Relaxed structures: Fm-3m Au(110) on I4/mmm Sm2O2Te(102)

5 cells of Au(110) on 1 of Sm2O2Te(102), with [001] along [010]; the film is strained by +3.0% and −2.9% in the plane and +0.2% along its normal. The learned potential PET-MAD placed the film on the substrate, for up to three pairs of terminations. DFT then relaxed up to 6 Å on each side of the interface, with the rest of the substrate held and the rest of the film rigid, and the same atoms of each slab alone.

The interface (40 Au, 22 O, 22 Sm and 11 Te atoms), relaxed in r2SCAN+rVV10:
95
Lattice="3.9914 0 0 0 14.9798 0 0 0 43.2" pbc="T T F"
Sm 1.993 13.075 7.095
O 3.987 13.971 7.349
Te 3.976 10.525 7.446
O 0.002 6.775 7.585
Sm 1.994 7.651 8.119
Sm 0.001 4.845 8.706
Te 1.984 2.161 9.076
O 1.997 5.758 9.183
O 1.993 13.316 9.17
Sm 3.988 14.254 9.598
Sm 1.993 11.31 10.195
Te 0.014 8.514 10.741
O 3.99 12.274 10.737
O 0 4.826 10.861
Sm 1.995 5.678 11.433
Sm 3.99 2.775 11.809
O 1.996 3.7 12.359
O 1.996 11.19 12.359
Te 1.996 14.934 12.359
Sm 0 12.151 12.964
Sm 1.996 9.164 13.442
O 0 2.636 14.047
Te 0 6.381 14.047
O 0 10.126 14.047
Sm 1.996 3.598 14.653
Sm 0 0.611 15.13
O 1.996 1.573 15.736
O 1.996 9.062 15.736
Te 1.996 12.807 15.736
Sm 0 10.024 16.342
Sm 1.996 7.037 16.819
O 0 0.509 17.425
Te 0 4.254 17.425
O 0 7.999 17.425
Sm 1.996 1.471 18.03
Sm 0 13.464 18.508
O 1.996 6.936 19.113
Te 1.996 10.68 19.113
O 1.996 14.425 19.113
Sm 0 7.91 19.733
Sm 1.995 4.946 20.226
O 0 5.875 20.802
O 0.002 13.355 20.786
Te 3.99 2.141 20.907
Sm 1.997 14.306 21.376
Sm 0.003 11.241 21.819
O 1.999 12.266 22.371
O 1.995 4.933 22.549
Te 1.996 8.554 22.464
Sm 3.99 5.966 23.08
Sm 1.995 2.96 23.644
O 3.99 3.88 24.086
O 0.005 11.241 24.084
Te 0.004 14.977 24.102
Sm 2.001 12.096 24.586
Au 0.014 7.49 26.078
Au 0.014 1.649 26.322
Au 0.017 4.649 26.257
Au 0.012 10.358 26.377
Au 0.011 13.631 26.531
Au 2.01 3.114 27.602
Au 2.01 6.093 27.565
Au 2.008 8.923 27.623
Au 2.007 12.002 27.718
Au 2.008 0.181 27.794
Au 0.014 4.602 29.109
Au 0.013 7.521 29.141
Au 0.013 1.664 29.206
Au 0.013 10.488 29.18
Au 0.013 13.517 29.263
Au 2.009 0.088 30.646
Au 2.01 3.126 30.619
Au 2.009 6.06 30.592
Au 2.009 9.008 30.596
Au 2.009 11.992 30.65
Au 0.013 1.561 32.102
Au 0.013 4.557 32.102
Au 0.013 7.553 32.102
Au 0.013 10.549 32.102
Au 0.013 13.545 32.102
Au 2.007 0.063 33.526
Au 2.007 3.059 33.526
Au 2.007 6.055 33.526
Au 2.007 9.051 33.526
Au 2.007 12.047 33.526
Au 0.013 1.558 35.097
Au 0.013 4.554 35.097
Au 0.013 7.55 35.097
Au 0.013 10.546 35.097
Au 0.013 13.542 35.097
Au 2.011 0.06 36.375
Au 2.011 3.056 36.375
Au 2.011 6.052 36.375
Au 2.011 9.048 36.375
Au 2.011 12.044 36.375

The slab of I4/mmm Sm2O2Te(102) alone (22 O, 22 Sm and 11 Te atoms), relaxed in r2SCAN+rVV10:
55
Lattice="3.9914 0 0 0 14.9798 0 0 0 30.72" pbc="T T F"
Sm 1.993 13.075 6.716
O 3.987 13.971 6.97
Te 3.976 10.525 7.067
O 0.002 6.775 7.206
Sm 1.994 7.651 7.74
Sm 0.001 4.845 8.327
Te 1.984 2.161 8.697
O 1.997 5.758 8.804
O 1.993 13.316 8.791
Sm 3.988 14.254 9.219
Sm 1.993 11.31 9.816
Te 0.014 8.514 10.362
O 3.99 12.274 10.358
O 0 4.826 10.482
Sm 1.995 5.678 11.054
Sm 3.99 2.775 11.43
O 1.996 3.7 11.98
O 1.996 11.19 11.98
Te 1.996 14.934 11.98
Sm 0 12.151 12.585
Sm 1.996 9.164 13.063
O 0 2.636 13.668
Te 0 6.381 13.668
O 0 10.126 13.668
Sm 1.996 3.598 14.274
Sm 0 0.611 14.751
O 1.996 1.573 15.357
O 1.996 9.062 15.357
Te 1.996 12.807 15.357
Sm 0 10.024 15.963
Sm 1.996 7.037 16.44
O 0 0.509 17.046
Te 0 4.254 17.046
O 0 7.999 17.046
Sm 1.996 1.471 17.651
Sm 0 13.464 18.129
O 1.996 6.936 18.734
Te 1.996 10.68 18.734
O 1.996 14.425 18.734
Sm 0 7.926 19.349
Sm 1.996 4.909 19.746
Te 0 2.149 20.442
O 0 5.843 20.353
O 0 13.337 20.439
Sm 1.996 14.354 21
Sm 0 11.303 21.647
O 1.996 4.872 22.056
Te 1.996 8.511 22.145
O 1.996 12.329 22.099
Sm 0 5.857 22.577
Sm 1.996 2.943 23.197
Te 0 0.152 23.829
O 0 3.896 23.761
O 0 11.611 23.949
Sm 1.996 12.578 24.236

The strained slab of Fm-3m Au(110) alone (40 Au atoms), relaxed in r2SCAN+rVV10:
40
Lattice="3.9914 0 0 0 14.9798 0 0 0 24" pbc="T T F"
Au 0.019 1.57 6.993
Au 0.02 4.558 6.98
Au 0.02 7.532 6.986
Au 0.02 10.507 6.997
Au 0.02 13.567 7.003
Au 2.015 12.035 8.233
Au 2.014 0.072 8.284
Au 2.014 3.067 8.271
Au 2.015 6.044 8.281
Au 2.015 9.027 8.286
Au 0.017 1.556 9.839
Au 0.017 4.549 9.837
Au 0.017 7.547 9.839
Au 0.017 10.553 9.833
Au 0.017 13.529 9.835
Au 2.013 0.054 11.249
Au 2.013 12.04 11.246
Au 2.013 3.053 11.251
Au 2.012 6.049 11.253
Au 2.013 9.048 11.251
Au 0.017 1.554 12.747
Au 0.017 4.55 12.747
Au 0.017 7.546 12.747
Au 0.017 10.542 12.747
Au 0.017 13.538 12.747
Au 2.011 0.056 14.171
Au 2.011 3.052 14.171
Au 2.011 6.048 14.171
Au 2.011 9.044 14.171
Au 2.011 12.04 14.171
Au 0.017 1.551 15.743
Au 0.017 4.547 15.743
Au 0.017 7.543 15.743
Au 0.017 10.539 15.743
Au 0.017 13.535 15.743
Au 2.015 0.053 17.021
Au 2.015 3.049 17.021
Au 2.015 6.045 17.021
Au 2.015 9.04 17.021
Au 2.015 12.036 17.021
